Relaxed point defects in Mg3ZnTe4 (P-43m)

Each is one defect in a periodic cell, named by the atoms that it adds and removes. Nearby atoms may have rearranged, and its site needn't be the most stable one. Unless it was free, the lattice is the bulk crystal's, which may come from another functional.

One Te vacancy (Mg18Te23Zn6, charge +2), relaxed in r2SCAN+rVV10:
47
Lattice="-6.3521 -6.3521 6.3521 -6.3521 6.3521 6.3521 -6.3521 0 -12.7042" pbc="T T T"
Te -7.918 -1.57 -11.121
Te -7.911 1.472 -7.888
Mg -9.138 -2.805 -6.703
Zn -6.307 0.033 -6.298
Mg -9.56 3.117 -6.331
Te -11.164 1.495 -4.816
Te -4.799 1.563 -4.815
Te -7.834 -1.5 -4.743
Mg -9.507 0.047 -3.159
Mg -3.195 -0.003 -3.205
Mg -12.677 3.112 -3.208
Mg -13.057 -2.808 -2.796
Te -11.097 -1.498 -1.493
Te -4.793 -1.519 -1.534
Te -14.228 1.473 -1.549
Te -7.891 1.574 -1.538
Te -11.221 4.793 -1.533
Zn -6.368 -0.007 -0.032
Mg -9.533 3.168 0.025
Mg -9.505 -3.165 0.055
Zn -12.628 0.045 0.057
Te -14.235 -1.551 1.476
Te -7.875 -1.522 1.547
Te -4.852 1.535 1.507
Te -7.897 4.832 1.524
Te -11.131 1.545 1.582
Mg -6.35 -3.197 3.124
Mg -3.257 0.027 3.131
Mg -6.378 3.156 3.126
Mg -12.69 -3.183 3.167
Mg -9.498 -0.009 3.199
Mg -12.636 3.177 3.196
Mg -15.498 -0.363 3.556
Te -7.912 -4.789 4.791
Te -11.171 -1.533 4.794
Te -4.857 -1.55 4.804
Te -7.884 1.558 4.819
Te -4.775 4.772 4.771
Te -14.202 1.602 4.851
Zn -6.753 5.932 5.943
Mg -9.594 -3.196 6.344
Zn -6.361 0.033 6.338
Mg -9.556 3.156 6.341
Zn -12.681 -0.013 6.354
Te -7.905 -1.552 7.835
Te -11.174 1.536 7.874
Mg -9.555 0.018 9.462

One Te vacancy (Mg18Te23Zn6, charge -2), relaxed in r2SCAN+rVV10:
47
Lattice="-6.3521 -6.3521 6.3521 -6.3521 6.3521 6.3521 -6.3521 0 -12.7042" pbc="T T T"
Mg -9.579 -0.162 -9.375
Te -7.877 1.583 -8.013
Te -11.114 -1.776 -7.646
Zn -6.341 0.027 -6.5
Mg -9.524 3.235 -6.434
Zn -12.688 -0.088 -6.297
Mg -9.597 -3.593 -5.779
Zn -12.881 -5.638 -5.621
Te -7.813 -1.525 -4.901
Te -4.825 1.572 -4.884
Te -11.132 1.547 -4.824
Te -14.193 -1.628 -4.733
Mg -12.449 -3.75 -3.748
Mg -9.499 -0.067 -3.227
Mg -3.216 0.019 -3.228
Mg -12.724 3.191 -3.168
Mg -15.852 -0.086 -3.056
Te -11.068 5.007 -1.789
Te -11.19 -1.715 -1.748
Te -7.887 1.541 -1.575
Te -4.806 -1.554 -1.545
Te -14.244 1.561 -1.467
Te -17.62 -1.364 -1.341
Mg -9.5 -3.153 -0.076
Zn -12.673 -0.135 -0.145
Mg -9.564 3.273 -0.141
Zn -6.325 0.039 0.019
Te -11.133 1.53 1.419
Te -14.276 -1.474 1.529
Te -7.859 -1.545 1.536
Te -7.907 4.766 1.543
Te -1.644 -1.604 1.592
Te -4.796 1.527 1.639
Mg -15.975 0.565 2.744
Mg -12.72 -3.138 3.125
Mg -9.516 0.028 3.141
Mg -12.694 3.159 3.119
Mg -6.35 -3.206 3.243
Mg -6.285 3.266 3.301
Te -7.999 -4.803 4.762
Te -11.169 -1.521 4.803
Te -14.202 1.523 4.794
Te -7.855 1.501 4.831
Mg -9.525 -3.173 6.367
Zn -12.715 0.014 6.384
Mg -9.538 3.121 6.379
Te -11.136 1.483 7.952

One Mg vacancy (Mg17Te24Zn6, charge -2), relaxed in r2SCAN+rVV10:
47
Lattice="-6.3521 -6.3521 6.3521 -6.3521 6.3521 6.3521 -6.3521 0 -12.7042" pbc="T T T"
Mg -9.444 0.048 -9.441
Te -7.764 1.645 -8.001
Te -11.149 -1.531 -7.895
Zn -6.476 0.037 -6.422
Mg -9.45 3.093 -6.415
Mg -9.604 -3.257 -6.295
Zn -12.772 -0.079 -6.281
Te -7.932 -1.541 -4.811
Te -11.155 1.544 -4.829
Te -4.823 1.528 -4.83
Te -11.288 -4.7 -4.704
Te -14.119 -1.646 -4.71
Mg -6.39 -3.174 -3.187
Mg -15.783 -0.066 -3.234
Mg -3.177 0.026 -3.181
Mg -12.702 3.168 -3.182
Mg -9.622 -0.064 -3.121
Te -11.282 -1.64 -1.64
Te -7.904 1.532 -1.551
Te -17.476 -1.536 -1.539
Te -4.818 -1.54 -1.544
Te -14.25 1.546 -1.53
Te -11.168 4.819 -1.542
Mg -9.614 -3.105 -0.064
Zn -12.641 -0.074 -0.076
Zn -6.349 0.024 0.015
Mg -9.542 3.182 -0.015
Zn -18.931 0.056 0.06
Te -14.257 -1.532 1.538
Te -7.896 -1.549 1.534
Te -1.53 -1.526 1.532
Te -11.174 1.544 1.537
Te -4.774 1.54 1.542
Te -7.886 4.807 1.542
Mg -12.713 -3.176 3.15
Mg -15.962 0.048 3.082
Mg -6.339 -3.177 3.196
Mg -9.526 0.016 3.171
Mg -6.311 3.181 3.186
Te -7.885 -4.821 4.821
Te -11.153 -1.55 4.812
Te -14.281 1.537 4.807
Te -7.88 1.544 4.811
Zn -12.708 0.015 6.331
Mg -9.438 -3.105 6.415
Mg -9.512 3.182 6.364
Te -11.151 1.526 7.895

One Mg vacancy (Mg17Te24Zn6, charge -1, atomic moments summing to 0.6 μB), relaxed in r2SCAN+rVV10:
47
Lattice="-6.3521 -6.3521 6.3521 -6.3521 6.3521 6.3521 -6.3521 0 -12.7042" pbc="T T T"
Mg -9.41 0.061 -9.503
Te -7.711 1.635 -7.975
Zn -6.43 0.011 -6.375
Mg -9.418 3.147 -6.403
Mg -9.643 -3.215 -6.304
Zn -12.713 -0.025 -6.328
Te -7.947 -1.552 -4.812
Te -4.838 1.533 -4.805
Te -11.129 1.568 -4.847
Te -11.345 -4.708 -4.714
Te -14.056 -1.607 -4.736
Mg -6.384 -3.182 -3.188
Mg -15.77 -0.06 -3.208
Mg -9.639 -0.066 -3.155
Mg -3.17 0.02 -3.18
Mg -12.703 3.161 -3.178
Mg -6.376 3.178 -3.167
Te -11.356 -1.617 -1.617
Te -4.814 -1.547 -1.554
Te -7.925 1.501 -1.551
Te -17.463 -1.542 -1.542
Te -14.275 1.566 -1.507
Te -11.177 4.802 -1.521
Mg -9.638 -3.145 -0.064
Zn -18.966 0.026 0.028
Zn -12.706 -0.035 -0.024
Zn -6.343 0.007 0.003
Mg -9.528 3.169 -0.003
Te -7.912 -1.559 1.505
Te -11.172 1.531 1.537
Te -4.773 1.545 1.533
Te -7.883 4.806 1.543
Te -14.278 -1.504 1.584
Mg -15.999 0.063 3.14
Mg -6.326 -3.17 3.161
Mg -9.527 -0.009 3.17
Mg -6.315 3.178 3.183
Te -7.862 -4.816 4.801
Te -11.14 -1.562 4.834
Te -4.781 -1.499 4.771
Te -14.28 1.539 4.813
Te -7.882 1.534 4.799
Zn -12.701 0.004 6.337
Mg -9.523 3.168 6.349
Mg -9.412 -3.139 6.412
Te -11.133 1.504 7.895
Te -7.874 4.805 7.866

One Zn vacancy (Mg18Te24Zn5, charge -2), relaxed in r2SCAN+rVV10:
47
Lattice="-6.3521 -6.3521 6.3521 -6.3521 6.3521 6.3521 -6.3521 0 -12.7042" pbc="T T T"
Te -7.898 1.541 -7.918
Zn -6.358 0.01 -6.399
Mg -9.577 3.21 -6.449
Mg -9.587 -3.218 -6.29
Te -11.204 -4.839 -4.844
Te -7.883 -1.53 -4.824
Te -4.816 1.535 -4.825
Te -11.162 1.556 -4.811
Mg -12.642 -3.213 -3.23
Mg -6.357 -3.164 -3.164
Mg -9.541 0.005 -3.194
Mg -12.801 3.206 -3.224
Mg -15.922 -0.088 -3.122
Mg -3.12 0.081 -3.132
Te -4.784 -1.552 -1.551
Te -11.163 4.798 -1.562
Te -11.173 -1.527 -1.531
Te -14.258 1.537 -1.529
Te -7.887 1.541 -1.545
Mg -9.528 -3.165 0.001
Zn -12.743 -0.004 0.01
Zn -6.31 -0.003 -0.01
Mg -9.529 3.191 0
Te -14.273 -1.55 1.55
Te -7.881 -1.527 1.531
Te -11.168 1.539 1.547
Te -4.795 1.54 1.527
Te -7.895 4.799 1.56
Mg -3.128 -0.087 3.116
Mg -15.938 0.08 3.13
Mg -12.701 -3.162 3.164
Mg -6.41 -3.215 3.228
Mg -9.513 0.003 3.194
Mg -6.253 3.21 3.22
Te -7.851 -4.84 4.841
Te -11.173 -1.53 4.824
Te -4.81 -1.534 4.809
Te -14.243 1.536 4.823
Te -7.891 1.558 4.807
Te -4.86 4.855 4.861
Mg -9.467 -3.218 6.286
Zn -6.351 -0.004 6.348
Zn -12.699 0.012 6.396
Mg -9.479 3.208 6.445
Te -7.84 4.851 7.838
Te -7.89 -1.535 7.891
Te -11.157 1.539 7.915

One interstitial Te atom (Mg18Te25Zn6, charge -2), loosely relaxed in r2SCAN+rVV10:
49
Lattice="-6.3521 -6.3521 6.3521 -6.3521 6.3521 6.3521 -6.3521 0 -12.7042" pbc="T T T"
Mg -9.443 -0.058 -9.515
Te -7.82 1.707 -8.086
Te -11.158 -1.551 -7.877
Zn -6.131 0.278 -6.633
Zn -12.688 0.002 -6.346
Mg -9.445 3.148 -6.316
Mg -9.59 -3.081 -6.079
Te -11.482 -5.11 -5.156
Te -7.595 -1.156 -5.137
Te -14.148 -1.556 -4.776
Te -11.115 1.498 -4.792
Mg -3.289 -0.052 -3.359
Te -9.507 -3.188 -3.2
Mg -12.375 -3.108 -3.232
Mg -6.649 -3.099 -3.156
Mg -9.505 -0.229 -3.197
Mg -12.678 3.167 -3.172
Mg -15.737 -0.052 -3.021
Te -11.05 4.878 -1.688
Te -4.879 -1.555 -1.606
Te -7.905 1.497 -1.591
Te -14.33 1.725 -1.424
Te -11.411 -1.179 -1.264
Mg -9.426 -3.088 -0.309
Mg -9.575 3.151 -0.067
Zn -6.34 0.002 -0.031
Zn -12.875 0.255 0.235
Te -11.034 -4.618 1.396
Te -7.871 -1.553 1.494
Te -4.734 1.457 1.514
Te -7.894 4.62 1.604
Te -14.323 -1.474 1.652
Te -11.209 1.709 1.696
Mg -12.696 -3.188 3.137
Mg -9.587 -0.058 3.126
Mg -6.343 -3.221 3.163
Mg -15.865 0.305 3.161
Mg -6.341 2.981 3.167
Te -7.971 -4.938 4.642
Te -4.781 4.621 4.726
Te -11.03 -1.721 4.841
Te -7.947 1.451 4.811
Te -13.894 1.242 5.126
Zn -6.539 6.063 6.107
Mg -9.679 3.06 6.293
Mg -9.354 -3.288 6.386
Zn -12.487 -0.294 6.567
Te -7.996 4.631 7.827
Te -11.064 1.412 8.04

One interstitial Te atom (Mg18Te25Zn6, charge -1, atomic moments summing to 0.6 μB), loosely relaxed in r2SCAN+rVV10:
49
Lattice="-6.3521 -6.3521 6.3521 -6.3521 6.3521 6.3521 -6.3521 0 -12.7042" pbc="T T T"
Mg -9.454 -0.045 -9.516
Te -7.815 1.663 -8.042
Zn -6.129 0.274 -6.559
Mg -9.451 3.15 -6.34
Mg -9.591 -3.053 -6.14
Te -11.429 -5.116 -5.121
Te -7.616 -1.175 -5.092
Te -14.169 -1.536 -4.797
Te -11.153 1.537 -4.829
Mg -3.238 -0.042 -3.302
Te -9.668 -3.195 -3.233
Mg -12.483 -3.104 -3.227
Mg -6.659 -3.109 -3.164
Mg -9.512 -0.074 -3.226
Mg -12.696 3.165 -3.168
Mg -15.769 -0.033 -3.064
Te -4.88 -1.56 -1.616
Te -7.885 1.52 -1.569
Te -11.088 4.841 -1.631
Te -14.323 1.692 -1.43
Te -11.355 -1.184 -1.295
Mg -9.426 -3.128 -0.265
Zn -6.325 -0.017 -0.026
Mg -9.551 3.158 -0.032
Zn -12.832 0.29 0.222
Te -11.02 -4.635 1.44
Te -7.869 -1.555 1.488
Te -4.736 1.452 1.511
Te -14.26 -1.495 1.591
Te -7.878 4.655 1.602
Te -11.199 1.705 1.698
Mg -9.576 -0.06 3.128
Mg -6.346 2.98 3.147
Mg -12.677 -3.182 3.156
Mg -6.344 -3.217 3.159
Mg -15.853 0.155 3.188
Te -7.896 -4.947 4.716
Te -4.764 4.616 4.698
Te -11.028 -1.706 4.846
Te -4.819 -1.535 4.814
Te -7.944 1.461 4.797
Te -13.926 1.243 5.068
Zn -6.487 5.987 6.126
Zn -6.356 0.005 6.336
Mg -9.661 3.074 6.277
Mg -9.368 -3.29 6.387
Zn -12.502 -0.268 6.533
Te -7.989 4.648 7.843
Te -11.08 1.437 8.003

Te in place of one Mg atom (Mg17Te25Zn6, charge +1, atomic moments summing to 0.6 μB), relaxed in r2SCAN+rVV10:
48
Lattice="-6.3521 -6.3521 6.3521 -6.3521 6.3521 6.3521 -6.3521 0 -12.7042" pbc="T T T"
Te -7.99 1.294 -7.712
Mg -9.551 -3.199 -6.352
Zn -6.253 -0.146 -6.255
Mg -9.542 3.186 -6.331
Te -11.198 -4.85 -4.839
Te -7.89 -1.615 -4.789
Te -11.174 1.542 -4.808
Te -4.828 1.525 -4.791
Mg -9.452 0.049 -3.253
Mg -3.162 -0.018 -3.184
Mg -12.72 3.165 -3.162
Mg -6.357 3.18 -3.159
Mg -6.343 -3.182 -3.106
Te -13.037 -2.824 -2.831
Te -4.79 -1.534 -1.533
Te -14.253 1.521 -1.534
Te -7.878 1.529 -1.53
Te -11.141 4.768 -1.547
Te -11.007 -1.356 -1.352
Zn -6.327 -0.011 -0.011
Mg -9.507 3.161 0.009
Mg -9.467 -3.271 0.056
Zn -12.751 0.103 0.114
Te -14.246 -1.54 1.542
Te -7.889 -1.53 1.52
Te -4.8 1.538 1.529
Te -7.884 4.82 1.518
Te -11.152 1.582 1.589
Mg -6.365 -3.175 3.145
Mg -3.179 -0.07 3.073
Mg -6.347 3.191 3.13
Mg -15.904 -0.005 3.175
Mg -9.521 -0.012 3.164
Te -7.862 -4.836 4.78
Te -4.783 -1.565 4.765
Te -11.153 -1.54 4.797
Te -14.244 1.502 4.806
Te -7.885 1.564 4.756
Zn -6.233 0.096 6.193
Mg -9.547 -3.247 6.274
Zn -12.686 -0.013 6.345
Mg -9.517 3.161 6.333
Zn -6.336 6.31 6.3
Te -7.974 -1.352 7.647
Te -7.854 4.777 7.849
Te -11.175 1.557 7.865
Mg -9.557 0.04 9.509
Te -11.128 -1.565 11.123

Mg in place of one Te atom (Mg19Te23Zn6, charge +2), loosely relaxed in r2SCAN+rVV10:
48
Lattice="-6.3521 -6.3521 6.3521 -6.3521 6.3521 6.3521 -6.3521 0 -12.7042" pbc="T T T"
Te -7.914 -1.56 -11.109
Mg -6.017 0.314 -10.026
Te -7.853 1.508 -7.967
Te -11.171 4.814 -7.882
Te -11.233 -1.591 -7.818
Mg -9.378 -3.039 -6.455
Mg -9.53 3.188 -6.361
Zn -6.313 0.026 -6.304
Te -14.236 -1.548 -4.81
Te -7.858 -1.524 -4.785
Te -11.133 1.528 -4.841
Te -4.799 1.566 -4.833
Mg -12.632 -3.059 -3.184
Mg -9.499 0.035 -3.163
Mg -3.187 0.002 -3.196
Mg -12.711 3.039 -3.169
Te -7.864 1.568 -1.564
Te -11.179 4.843 -1.621
Te -11.115 -1.518 -1.533
Te -4.804 -1.487 -1.516
Te -14.276 1.479 -1.497
Mg -9.487 -3.156 0.009
Zn -12.646 0.01 0.029
Zn -6.369 0.036 0.016
Mg -9.475 3.171 -0.017
Te -14.232 -1.536 1.493
Te -11.138 1.579 1.516
Te -7.904 4.846 1.506
Te -7.876 -1.522 1.551
Te -4.824 1.561 1.555
Mg -6.364 -3.196 3.149
Mg -6.397 3.196 3.149
Mg -12.679 -3.154 3.171
Mg -15.717 0.034 3.183
Mg -9.514 0.02 3.167
Mg -3.325 -0.028 3.208
Mg -12.634 3.202 3.191
Te -7.908 -4.794 4.824
Te -11.147 -1.523 4.793
Te -14.198 1.585 4.81
Te -7.888 1.565 4.817
Zn -6.455 6.284 6.195
Zn -12.679 -0.012 6.334
Mg -9.594 3.136 6.299
Mg -9.557 -3.16 6.362
Zn -6.405 0.041 6.371
Te -11.163 1.526 7.896
Mg -9.547 -0.014 9.513

Mg in place of one Te atom (Mg19Te23Zn6, charge +4), relaxed in r2SCAN+rVV10:
48
Lattice="-6.3521 -6.3521 6.3521 -6.3521 6.3521 6.3521 -6.3521 0 -12.7042" pbc="T T T"
Te -7.895 -1.544 -11.135
Mg -6.391 -0.035 -9.465
Te -7.934 1.523 -7.894
Mg -9.195 -2.866 -6.662
Zn -6.29 0.047 -6.177
Mg -9.674 3.274 -6.239
Te -11.14 1.46 -4.874
Te -7.828 -1.515 -4.779
Mg -3.16 0.005 -3.227
Mg -9.466 0.06 -3.201
Mg -12.677 2.937 -3.203
Mg -13.154 -2.551 -2.702
Te -7.832 1.597 -1.633
Te -11.153 4.784 -1.57
Te -11.033 -1.461 -1.515
Te -4.772 -1.455 -1.546
Te -14.244 1.443 -1.513
Zn -6.384 0.021 -0.057
Mg -9.444 -3.131 0.008
Zn -12.541 0.071 0.033
Mg -9.344 3.053 0.1
Te -14.138 -1.577 1.416
Te -11.06 -4.776 1.483
Te -7.874 -1.472 1.515
Te -4.88 1.567 1.473
Te -7.865 4.889 1.475
Te -11.105 1.594 1.56
Mg -12.581 -3.187 3.113
Mg -6.39 -3.152 3.096
Mg -3.453 0.012 3.142
Mg -6.388 3.193 3.084
Mg -9.478 0.024 3.178
Mg -12.585 3.23 3.177
Mg -15.177 -0.507 3.654
Te -7.945 -4.732 4.774
Te -4.897 -1.59 4.845
Te -11.159 -1.488 4.759
Te -7.857 1.597 4.795
Te -14.151 1.653 4.812
Zn -6.773 5.983 5.809
Mg -9.658 3.08 6.208
Mg -9.631 -3.156 6.33
Zn -12.642 0.042 6.313
Zn -6.405 0.032 6.317
Te -7.947 -1.517 7.815
Te -11.188 1.584 7.878
Mg -9.562 0.073 9.427
Te -11.133 -1.542 11.078

Mg in place of one Te atom (Mg19Te23Zn6, charge -2), loosely relaxed in r2SCAN+rVV10:
48
Lattice="-6.3521 -6.3521 6.3521 -6.3521 6.3521 6.3521 -6.3521 0 -12.7042" pbc="T T T"
Mg -9.534 -0.175 -9.5
Te -11.032 -1.801 -7.713
Te -8.139 1.448 -7.713
Zn -6.347 -0.026 -6.411
Zn -12.605 -0.138 -6.336
Mg -9.578 3.261 -6.241
Mg -9.192 -3.685 -5.973
Mg -11.953 -4.053 -5.247
Te -4.892 1.633 -4.872
Te -14.015 -1.807 -4.765
Te -7.79 -1.527 -4.802
Te -11.178 1.517 -4.774
Mg -10.007 -5.445 -3.6
Mg -3.283 0.019 -3.293
Mg -15.754 -0.147 -3.245
Mg -9.517 -0.054 -3.194
Mg -12.685 3.266 -3.202
Mg -6.39 -3.19 -3.104
Mg -12.331 -3.663 -2.526
Te -14.117 1.468 -1.678
Te -11.106 5.023 -1.738
Te -7.896 1.566 -1.574
Te -4.77 -1.57 -1.539
Te -11.104 -1.45 -1.365
Zn -6.306 0.026 -0.056
Mg -9.62 3.265 -0.144
Zn -18.693 0.115 -0.048
Mg -9.429 -3.147 0.057
Zn -12.746 0.024 0.089
Te -4.752 1.479 1.528
Te -7.943 4.749 1.524
Te -7.792 -1.491 1.575
Te -14.44 -1.31 1.633
Te -11.15 1.622 1.555
Mg -12.819 -3.055 3.102
Mg -6.384 3.06 3.119
Mg -6.303 -3.214 3.204
Mg -9.54 0.004 3.161
Te -7.992 -4.838 4.639
Te -4.786 4.688 4.664
Te -11.18 -1.544 4.812
Te -7.849 1.432 4.848
Te -14.305 1.515 4.806
Mg -9.478 -3.215 6.297
Zn -12.76 -0.003 6.356
Mg -9.487 3.121 6.388
Te -7.878 4.803 7.822
Te -11.122 1.455 7.898

Mg in place of one Te atom (Mg19Te23Zn6, charge -4), loosely relaxed in r2SCAN+rVV10:
48
Lattice="-6.3521 -6.3521 6.3521 -6.3521 6.3521 6.3521 -6.3521 0 -12.7042" pbc="T T T"
Mg -9.436 0.035 -9.494
Te -11.062 4.708 -7.973
Te -11.121 -1.441 -7.891
Te -7.777 1.62 -7.937
Zn -6.379 -0.056 -6.411
Mg -9.419 3.166 -6.359
Zn -12.696 -0.002 -6.338
Mg -10.25 -3.313 -5.727
Mg -12.696 -5.45 -5.429
Te -7.956 -1.554 -4.898
Te -4.771 1.505 -4.852
Te -14.164 -1.529 -4.756
Te -11.139 1.57 -4.811
Mg -12.181 -3.401 -3.435
Mg -6.52 -3.195 -3.202
Mg -9.56 -0.071 -3.197
Mg -3.161 -0.001 -3.182
Mg -15.775 0.009 -3.12
Mg -12.728 3.136 -3.118
Te -4.838 -1.597 -1.583
Te -7.879 1.535 -1.574
Te -11.118 4.784 -1.563
Te -11.217 -1.485 -1.474
Te -14.288 1.607 -1.407
Mg -9.531 -3.175 -0.073
Zn -6.331 -0.006 -0.041
Mg -9.556 3.156 -0.007
Zn -12.8 -0.013 0.073
Zn -16.617 0.442 0.276
Te -7.872 -1.538 1.527
Te -4.753 1.524 1.468
Te -11.175 1.556 1.599
Te -7.88 4.75 1.556
Te -14.313 -1.502 1.671
Mg -16.622 0.584 2.906
Mg -12.666 -3.177 3.096
Mg -9.531 -0.008 3.182
Mg -6.28 3.12 3.153
Mg -6.319 -3.132 3.27
Te -14.377 1.452 4.732
Te -7.949 -4.769 4.785
Te -11.189 -1.521 4.818
Te -7.91 1.562 4.81
Mg -9.464 -3.082 6.343
Zn -12.764 0.107 6.349
Mg -9.559 3.165 6.418
Te -7.922 4.752 7.92
Te -11.163 1.537 7.976

Mg in place of one Te atom (Mg19Te23Zn6, charge -1, atomic moments summing to 0.3 μB), loosely relaxed in r2SCAN+rVV10:
48
Lattice="-6.3521 -6.3521 6.3521 -6.3521 6.3521 6.3521 -6.3521 0 -12.7042" pbc="T T T"
Mg -9.522 -0.149 -9.495
Te -8.019 1.505 -7.824
Te -11.05 -1.797 -7.705
Zn -6.343 -0.003 -6.431
Zn -12.623 -0.128 -6.298
Mg -9.555 3.231 -6.294
Mg -9.21 -3.452 -6.044
Mg -12.01 -4.064 -5.45
Te -4.917 1.648 -4.874
Te -7.758 -1.492 -4.757
Te -11.149 1.507 -4.783
Te -13.996 -1.843 -4.736
Mg -3.309 0.022 -3.307
Mg -15.785 -0.179 -3.195
Mg -9.495 -0.016 -3.155
Mg -12.684 3.219 -3.192
Mg -6.346 -3.194 -3.078
Mg -12.236 -3.5 -2.643
Te -11.122 5.005 -1.737
Te -14.168 1.473 -1.616
Te -4.758 -1.561 -1.522
Te -7.872 1.578 -1.546
Te -11.062 -1.411 -1.324
Mg -9.596 3.276 -0.131
Zn -18.861 0.003 -0.004
Zn -6.306 0.008 -0.028
Mg -9.412 -3.162 0.074
Zn -12.749 0.036 0.117
Te -7.94 4.782 1.518
Te -7.768 -1.527 1.593
Te -14.476 -1.297 1.62
Te -4.765 1.475 1.558
Te -11.134 1.622 1.556
Mg -16.37 0.791 2.769
Mg -12.832 -3.035 3.117
Mg -6.411 3.069 3.128
Mg -6.292 -3.273 3.198
Mg -9.519 -0.015 3.153
Te -8.009 -4.856 4.653
Te -4.826 4.679 4.7
Te -11.162 -1.553 4.802
Te -14.315 1.505 4.783
Te -7.846 1.411 4.861
Mg -9.501 -3.235 6.311
Zn -12.742 -0.014 6.32
Mg -9.499 3.095 6.37
Te -7.9 4.76 7.845
Te -11.103 1.417 7.899

Mg in place of one Te atom (Mg19Te23Zn6, charge -3, atomic moments summing to 0.3 μB), loosely relaxed in r2SCAN+rVV10:
48
Lattice="-6.3521 -6.3521 6.3521 -6.3521 6.3521 6.3521 -6.3521 0 -12.7042" pbc="T T T"
Mg -9.497 -0.054 -9.434
Te -7.82 1.592 -7.95
Te -11.108 -1.587 -7.768
Zn -6.379 -0.034 -6.429
Mg -9.437 3.155 -6.358
Zn -12.682 -0.019 -6.335
Mg -10.054 -3.41 -5.603
Mg -12.722 -5.496 -5.527
Te -7.926 -1.528 -4.87
Te -4.811 1.531 -4.85
Te -14.17 -1.544 -4.762
Te -11.153 1.571 -4.797
Mg -12.289 -3.432 -3.435
Mg -6.479 -3.188 -3.199
Mg -9.551 -0.046 -3.177
Mg -3.191 0.012 -3.191
Mg -15.78 0.002 -3.139
Mg -12.734 3.173 -3.126
Te -11.113 4.9 -1.651
Te -4.832 -1.584 -1.576
Te -7.891 1.55 -1.554
Te -11.233 -1.512 -1.511
Te -14.312 1.628 -1.415
Mg -9.582 3.226 -0.064
Mg -9.535 -3.152 -0.047
Zn -12.797 -0.01 0.033
Zn -6.336 -0.006 -0.031
Zn -16.579 0.347 0.234
Te -7.88 -1.522 1.542
Te -4.756 1.487 1.507
Te -11.18 1.578 1.542
Te -14.335 -1.472 1.649
Te -7.902 4.761 1.559
Mg -16.412 0.706 2.879
Mg -12.705 -3.16 3.118
Mg -6.31 3.104 3.138
Mg -9.548 0.023 3.17
Mg -6.334 -3.132 3.258
Te -4.716 4.688 4.708
Te -7.967 -4.764 4.771
Te -11.197 -1.509 4.823
Te -14.313 1.492 4.793
Te -7.898 1.542 4.82
Mg -9.495 -3.102 6.359
Zn -12.752 0.067 6.39
Mg -9.545 3.172 6.399
Te -7.928 4.776 7.922
Te -11.158 1.543 7.963

Zn in place of one Te atom (Mg18Te23Zn7, charge +4), relaxed in r2SCAN+rVV10:
48
Lattice="-6.3521 -6.3521 6.3521 -6.3521 6.3521 6.3521 -6.3521 0 -12.7042" pbc="T T T"
Te -7.846 -1.501 -11.164
Zn -6.687 -0.335 -9.195
Te -7.89 1.522 -7.893
Mg -9.168 -2.837 -6.687
Mg -9.681 3.299 -6.257
Zn -6.274 0.069 -6.102
Te -11.104 1.458 -4.891
Te -7.824 -1.523 -4.759
Mg -9.469 0.048 -3.182
Mg -3.141 0.031 -3.218
Mg -12.632 2.951 -3.236
Mg -13.001 -2.709 -2.855
Te -14.225 1.481 -1.552
Te -7.834 1.595 -1.634
Te -11.162 4.832 -1.563
Te -11.056 -1.464 -1.514
Te -4.743 -1.446 -1.534
Zn -6.369 0.032 -0.063
Mg -9.443 -3.112 0.01
Zn -12.584 0.074 0.007
Mg -9.347 3.031 0.107
Te -14.17 -1.549 1.415
Te -4.867 1.616 1.44
Te -11.063 -4.724 1.528
Te -7.856 -1.458 1.511
Te -11.129 1.583 1.547
Te -7.888 4.901 1.455
Mg -12.62 -3.13 3.14
Mg -6.353 -3.14 3.071
Mg -3.428 0.071 3.094
Mg -6.395 3.22 3.063
Mg -9.465 0.048 3.165
Mg -12.566 3.23 3.198
Mg -15.351 -0.322 3.502
Te -7.902 -4.711 4.76
Te -4.845 -1.557 4.788
Te -11.137 -1.465 4.752
Te -7.836 1.614 4.794
Te -14.152 1.658 4.818
Zn -6.67 6.058 5.823
Mg -9.664 3.057 6.219
Mg -9.59 -3.13 6.298
Zn -12.644 0.032 6.297
Zn -6.354 0.039 6.276
Te -7.876 -1.527 7.78
Te -11.175 1.55 7.881
Mg -9.493 0.051 9.398
Te -11.105 -1.535 11.035

Zn in place of one Te atom (Mg18Te23Zn7, charge -2), loosely relaxed in r2SCAN+rVV10:
48
Lattice="-6.3521 -6.3521 6.3521 -6.3521 6.3521 6.3521 -6.3521 0 -12.7042" pbc="T T T"
Mg -9.541 -0.174 -9.432
Te -8.101 1.524 -7.751
Te -11.069 -1.79 -7.673
Zn -12.443 -6.026 -6.543
Zn -6.407 -0.046 -6.445
Zn -12.63 -0.121 -6.301
Mg -9.619 3.269 -6.266
Mg -9.56 -3.836 -5.959
Te -7.892 -1.641 -4.902
Te -4.873 1.538 -4.886
Te -11.19 1.538 -4.756
Zn -11.712 -4.805 -4.671
Te -14.209 -1.59 -4.741
Mg -3.241 -0.019 -3.29
Mg -6.359 -3.16 -3.183
Mg -9.475 -0.064 -3.249
Mg -15.836 -0.009 -3.168
Mg -12.722 3.289 -3.211
Mg -12.71 -3.298 -2.948
Te -11.088 5.055 -1.78
Te -4.775 -1.563 -1.555
Te -7.883 1.549 -1.592
Te -14.167 1.553 -1.587
Te -11.113 -1.506 -1.493
Mg -9.592 3.288 -0.187
Mg -9.493 -3.174 0.023
Zn -12.679 0.024 -0.009
Zn -6.327 0.004 -0.041
Te -1.503 -1.452 1.469
Te -11.114 1.622 1.504
Te -7.905 4.752 1.495
Te -7.862 -1.498 1.553
Te -14.256 -1.446 1.569
Te -4.775 1.446 1.559
Mg -15.854 0.63 2.828
Mg -12.702 -3.132 3.131
Mg -6.367 3.083 3.137
Mg -6.337 -3.143 3.225
Mg -9.527 0.04 3.177
Te -8.019 -4.793 4.636
Te -4.835 4.753 4.694
Te -11.125 -1.557 4.832
Te -7.852 1.475 4.863
Te -14.165 1.558 4.877
Mg -9.464 -3.225 6.392
Zn -12.655 -0.011 6.393
Mg -9.459 3.186 6.408
Te -11.137 1.561 7.925
